Relaxed crystal structures

KSbF6 (R-3), relaxed in r2SCAN:
{"group": "R-3", "cell": {"a": 5.504, "c": 16.733}, "sites": [["Sb", "3a", 0, 0, 0], ["K", "3b", 0, 0, 0.5], ["F", "18f", 0.2859, 0.2728, 0.066]]}

KNbF6 (P-31c), relaxed in r2SCAN:
{"group": "P-31c", "cell": {"a": 6.041, "c": 10.939}, "sites": [["Nb", "2b", 0, 0, 0], ["K", "2d", "2/3", "1/3", 0.25], ["F", "12i", 0.281, 0.0573, 0.1008]]}

KTaF6 (P-31c), relaxed in r2SCAN:
{"group": "P-31c", "cell": {"a": 5.948, "c": 11.016}, "sites": [["Ta", "2b", 0, 0, 0], ["K", "2d", "2/3", "1/3", 0.25], ["F", "12i", 0.2813, 0.0464, 0.1003]]}

KVF6 (P-31c), relaxed in r2SCAN:
{"group": "P-31c", "cell": {"a": 5.393, "c": 10.245}, "sites": [["V", "2b", 0, 0, 0], ["K", "2d", "2/3", "1/3", 0.25], ["F", "12i", 0.2396, -0.0518, 0.1007]]}

KNbF6 (P-31c), relaxed in r2SCAN:
{"group": "P-31c", "cell": {"a": 5.524, "c": 11.454}, "sites": [["K", "2b", 0, 0, 0], ["Nb", "2d", "2/3", "1/3", 0.25], ["F", "12i", 0.3839, 0.0564, 0.1528]]}

KBiF6 (P-31c), relaxed in LDA:
{"group": "P-31c", "cell": {"a": 5.17, "c": 11.667}, "sites": [["Bi", "2b", 0, 0, 0], ["K", "2d", "2/3", "1/3", 0.25], ["F", "12i", 0.2992, -0.0227, 0.1015]]}

KBiF6 (P-31c), relaxed in r2SCAN:
{"group": "P-31c", "cell": {"a": 5.48, "c": 11.74}, "sites": [["Bi", "2b", 0, 0, 0], ["K", "2d", "2/3", "1/3", 0.25], ["F", "12i", 0.29, -0.0104, 0.1006]]}
